Relaxed surfaces of CrVCo2Si2 (P21/m)

Miller indices refer to the conventional cell with roughly a = 5.9 Å, b = 3.6 Å, c = 6.7 Å, beta = 90.3°. A slab's termination, or an adsorbate's site, needn't be the most stable one. Unless it was free, the lattice is the bulk crystal's, which may come from another functional.

A (112) slab (20 Co, 10 Cr, 20 Si and 10 V atoms), relaxed in r2SCAN:
60
Lattice="6.8872 0 0 -3.0395 9.1693 0 0 0 24.9421" pbc="T T F"
Si 2.274 2.279 7.349
Co 1.064 6.358 7.337
Si -0.283 4.558 7.352
Cr 4.266 3.809 7.731
Co 1.549 0.241 7.901
V 2.861 8.448 7.917
Co 4.197 1.195 7.967
V -0.125 2.179 8.239
Si 3.04 5.915 8.304
Cr -1.465 6.586 8.288
Si 0.403 8.284 8.334
Co 1.65 4.143 8.49
Co -0.779 4.293 9.584
Si 0.347 0.212 9.748
Si 4.741 2.505 9.744
V 1.052 6.313 9.841
Cr 2.336 1.797 9.878
Co 3.631 7.227 10.146
Co -0.838 8.247 10.229
V 4.772 0.024 10.348
Cr 3.506 4.574 10.497
Si 1.097 3.835 10.663
Si -1.361 6.139 10.764
Co -0.261 2.049 10.867
Si 2.799 0.413 11.943
Co 4.161 2.19 11.86
Si 2.229 7.236 11.897
V -0.939 4.14 12.24
Cr -2.671 8.809 12.174
Co 1.683 5.13 12.424
Co 4.109 6.145 12.518
V -0.157 7.135 12.702
Cr 1.575 2.465 12.768
Si 6.033 1.692 13
Si 3.562 4.039 13.045
Co 1.631 9.085 13.083
Co 2.205 0.057 14.075
Si 0.266 5.136 14.179
Si -2.193 7.44 14.279
Cr 2.286 6.701 14.446
V 4.06 2.082 14.594
Co -0.257 3.027 14.713
Co 2.16 4.048 14.796
Cr 6.496 0.308 15.064
V 4.74 4.962 15.102
Si 1.597 1.893 15.194
Si 1.051 8.77 15.198
Co -0.316 6.982 15.359
Co 4.142 7.132 16.453
Si 5.389 2.991 16.609
Si 2.752 5.36 16.639
Cr 0.37 4.689 16.655
V -0.971 9.095 16.704
Co 4.634 0.911 16.975
Co 0.395 1.864 17.042
V 2.931 2.827 17.026
Cr 1.526 7.466 17.212
Co 4.728 4.916 17.606
Si -0.812 6.717 17.591
Si 3.517 8.996 17.593

A (10-1) slab (12 Co, 6 Cr, 12 Si and 6 V atoms), relaxed in r2SCAN:
36
Lattice="3.6595 0 0 0 8.8761 0 0 0 26.5049" pbc="T T F"
Si 0.915 2.923 7.241
Cr 2.745 1.069 7.434
V 0.915 5.43 7.641
Co 2.745 7.212 7.938
Si 0.915 8.43 8.271
Co 2.745 3.441 8.382
Co 0.915 1.688 9.177
Si 2.745 5.468 9.364
Co 0.915 6.705 9.779
V 2.745 8.655 10.127
Si 2.745 2.291 10.337
Cr 0.915 4.053 10.352
Si 0.915 7.899 11.709
Cr 2.745 6.104 11.778
V 0.915 1.515 11.918
Co 2.745 3.439 12.319
Si 0.915 4.654 12.786
Co 2.745 8.473 12.863
Co 0.915 6.747 13.642
Si 2.745 1.689 13.719
Co 0.915 2.904 14.186
V 2.745 4.828 14.587
Cr 0.915 0.24 14.727
Si 2.745 7.32 14.796
Cr 2.745 2.29 16.153
Si 0.915 4.053 16.168
V 0.915 6.565 16.378
Co 2.745 8.514 16.726
Si 0.915 0.875 17.141
Co 2.745 4.656 17.328
Co 0.915 2.902 18.122
Si 2.745 6.79 18.235
Co 0.915 8.007 18.568
V 2.745 0.912 18.864
Cr 0.915 5.274 19.072
Si 2.745 3.419 19.263

A (101) slab (12 Co, 6 Cr, 12 Si and 6 V atoms), relaxed in r2SCAN:
36
Lattice="3.6595 0 0 0 8.94 0 0 0 26.4224" pbc="T T F"
Si 0.915 6.748 7.247
V 2.745 8.491 7.458
Cr 0.915 4.25 7.607
Co 2.745 2.265 7.936
Si 0.915 1.068 8.254
Co 2.745 6.169 8.392
Co 0.915 7.901 9.227
Si 2.745 4.059 9.326
Co 0.915 2.813 9.725
Cr 2.745 0.848 10.104
V 0.915 5.505 10.295
Si 2.745 7.283 10.356
Si 0.915 1.653 11.665
V 2.745 3.444 11.747
Cr 0.915 8.099 11.928
Co 2.745 6.125 12.299
Si 0.915 4.894 12.722
Co 2.745 1.044 12.816
Co 0.915 2.795 13.606
Si 2.745 7.885 13.7
Co 0.915 6.654 14.123
Cr 2.745 4.68 14.495
V 0.915 0.395 14.676
Si 2.745 2.186 14.758
Si 0.915 5.497 16.066
V 2.745 7.274 16.128
Cr 0.915 2.991 16.319
Co 2.745 1.026 16.697
Si 0.915 8.721 17.096
Co 2.745 4.879 17.195
Co 0.915 6.61 18.03
Si 2.745 2.771 18.169
Co 0.915 1.574 18.486
Cr 2.745 8.53 18.816
V 0.915 4.288 18.965
Si 2.745 6.032 19.175

A (11-2) slab (20 Co, 10 Cr, 20 Si and 10 V atoms), relaxed in r2SCAN:
60
Lattice="6.8872 0 0 2.9569 9.1343 0 0 0 24.9718" pbc="T T F"
Si 0.801 0.486 7.303
Co 2.586 5.575 7.314
Si 8.058 7.338 7.342
Cr 4.539 3.464 7.832
V 5.722 8.124 7.823
Co 7.076 2.535 7.926
Co 2.707 1.553 7.987
Cr 5.32 0.601 8.181
Si 2.042 3.676 8.346
Si 4.559 5.974 8.299
V 6.963 5.333 8.353
Co 3.15 7.764 8.459
Co 7.685 7.622 9.588
Si 5.808 2.558 9.741
Si 3.372 0.274 9.757
V 0.979 1.02 9.807
Cr 2.615 5.629 9.954
Co 7.663 3.698 10.241
Co 5.205 4.695 10.166
Cr 3.346 2.742 10.379
V 5.073 7.335 10.432
Si 2.696 8.107 10.645
Si 7.092 5.793 10.792
Co 5.241 0.729 10.887
Co 2.781 0.599 11.865
Si 1.376 2.342 11.955
Si 3.845 4.687 11.959
V 5.856 3.149 12.199
Cr 7.564 7.782 12.261
Co 3.275 6.792 12.421
Co 5.719 5.781 12.552
Cr 8.317 4.792 12.712
V 0.181 0.29 12.773
Si 4.662 1.097 13.017
Si 5.149 7.887 13.013
Co 3.257 2.841 13.107
Co 7.683 2.71 14.085
Si 8.789 6.78 14.18
Si 6.298 4.466 14.327
V 3.921 5.239 14.541
Cr 2.691 0.698 14.593
Co 8.219 8.876 14.731
Co 3.789 7.879 14.807
Cr 6.379 6.944 15.018
Si 7.116 0.881 15.231
V 5.058 2.419 15.165
Si 2.665 3.165 15.215
Co 8.196 4.951 15.384
Co 5.845 4.809 16.513
V 8.918 7.241 16.619
Si 6.952 8.898 16.625
Si 4.435 6.6 16.673
Cr 7.605 2.839 16.791
Co 5.848 0.905 17.047
Co 3.33 1.886 16.985
V 3.272 4.45 17.149
Cr 4.455 9.11 17.14
Si 7.824 5.236 17.63
Si 5.236 2.953 17.669
Co 6.408 6.999 17.658

A (20-1) slab (16 Co, 8 Cr, 16 Si and 8 V atoms), relaxed in r2SCAN:
48
Lattice="3.6595 0 0 0 14.6341 0 0 0 24.5433" pbc="T T F"
Si 0.915 2.216 7.247
Co 2.745 1.039 7.475
V 0.915 13.918 7.642
Co 0.915 4.464 7.798
Cr 0.915 7.314 7.966
Si 0.915 11.384 7.973
Si 2.745 5.639 8.33
Cr 2.745 9.678 8.67
V 2.745 3.083 8.895
Co 2.745 12.254 8.888
Co 0.915 1.125 9.302
Si 2.745 14.459 9.302
Co 2.745 7.301 9.921
V 0.915 5.301 10.124
Si 0.915 8.636 10.051
Co 0.915 10.883 10.205
Si 0.915 2.892 10.703
Cr 0.915 13.449 10.658
Si 2.745 11.781 11.126
Cr 2.745 1.215 11.362
Co 2.745 3.785 11.624
V 2.745 9.323 11.69
Si 2.745 6.032 11.773
Co 0.915 7.326 11.867
Co 2.745 13.484 12.675
Si 0.915 0.144 12.77
Co 0.915 2.39 12.919
V 0.915 11.487 12.853
Cr 0.915 4.96 13.18
Si 0.915 9.029 13.416
Si 2.745 3.283 13.84
Cr 2.745 7.36 13.884
Co 2.745 9.927 14.337
V 2.745 0.874 14.418
Si 2.745 12.173 14.491
Co 0.915 13.508 14.622
Co 2.745 5.051 15.241
Si 0.915 6.35 15.24
V 0.915 3.093 15.648
Co 0.915 8.556 15.654
Cr 0.915 11.131 15.872
Si 0.915 0.537 16.212
Si 2.745 9.425 16.57
Cr 2.745 13.495 16.576
Co 2.745 1.712 16.744
V 2.745 6.892 16.9
Co 0.915 5.137 17.068
Si 2.745 3.96 17.296

A (013) slab (24 Co, 12 Cr, 24 Si and 12 V atoms), relaxed in r2SCAN:
72
Lattice="5.8345 0 0 -0.0487 12.8779 0 0 0 24.8821" pbc="T T F"
Si 1.427 1.724 7.399
Si 1.541 8.112 7.37
Cr 0.136 12.393 7.385
V 2.767 5.904 7.451
Co 0.958 3.931 7.583
Co 1.992 10.319 7.586
Si 4.264 10.592 7.732
Co 4.993 1.926 7.817
Si 4.53 4.16 7.765
Co 3.757 8.386 7.821
Cr 5.735 6.366 8.108
V 3.003 12.769 8.124
Cr 0.107 9.218 9.146
V 2.84 2.795 9.154
Co 0.88 0.811 9.444
Si 1.596 5.032 9.411
Si 1.303 11.487 9.389
Co 2.048 7.236 9.456
Co 3.821 5.268 9.725
Co 4.931 11.706 9.704
Si 4.511 1.027 9.803
Si 4.251 7.464 9.805
V 3.006 9.723 9.823
Cr 5.703 3.286 9.925
Cr 0.14 6.111 11.132
V 2.76 12.563 11.097
Si 1.581 1.93 11.265
Si 1.333 8.38 11.269
Co 0.814 10.549 11.338
Co 2.06 4.106 11.373
Co 3.795 2.136 11.63
Co 4.945 8.576 11.63
Si 4.265 4.328 11.713
Si 4.429 10.757 11.663
Cr 5.707 0.128 11.856
V 3.017 6.565 11.854
Cr 0.128 2.991 13.026
V 2.769 9.433 13.029
Si 1.357 5.241 13.22
Si 1.521 11.67 13.169
Co 2.04 0.984 13.252
Co 0.841 7.422 13.253
Co 4.971 5.449 13.545
Co 3.725 11.892 13.509
Si 4.254 1.189 13.616
Si 4.453 7.618 13.613
V 3.025 3.434 13.785
Cr 5.646 9.887 13.751
Cr 0.083 12.712 14.957
Si 1.323 2.092 15.079
V 2.779 6.275 15.059
Si 1.534 8.534 15.078
Co 0.855 4.292 15.179
Co 1.965 10.73 15.158
Co 4.954 2.308 15.438
Co 3.738 8.762 15.426
Si 4.483 4.51 15.493
Si 4.189 10.966 15.472
V 2.995 0.326 15.728
Cr 5.679 6.78 15.736
V 2.783 3.229 16.758
Cr 0.05 9.633 16.775
Co 0.841 1.194 17.065
Si 1.522 5.405 17.15
Co 2.029 7.611 17.062
Si 1.256 11.838 17.118
Co 3.793 5.679 17.296
Co 4.828 12.068 17.299
V 3.02 10.093 17.432
Si 4.408 1.396 17.483
Cr 5.649 3.604 17.497
Si 4.245 7.885 17.512
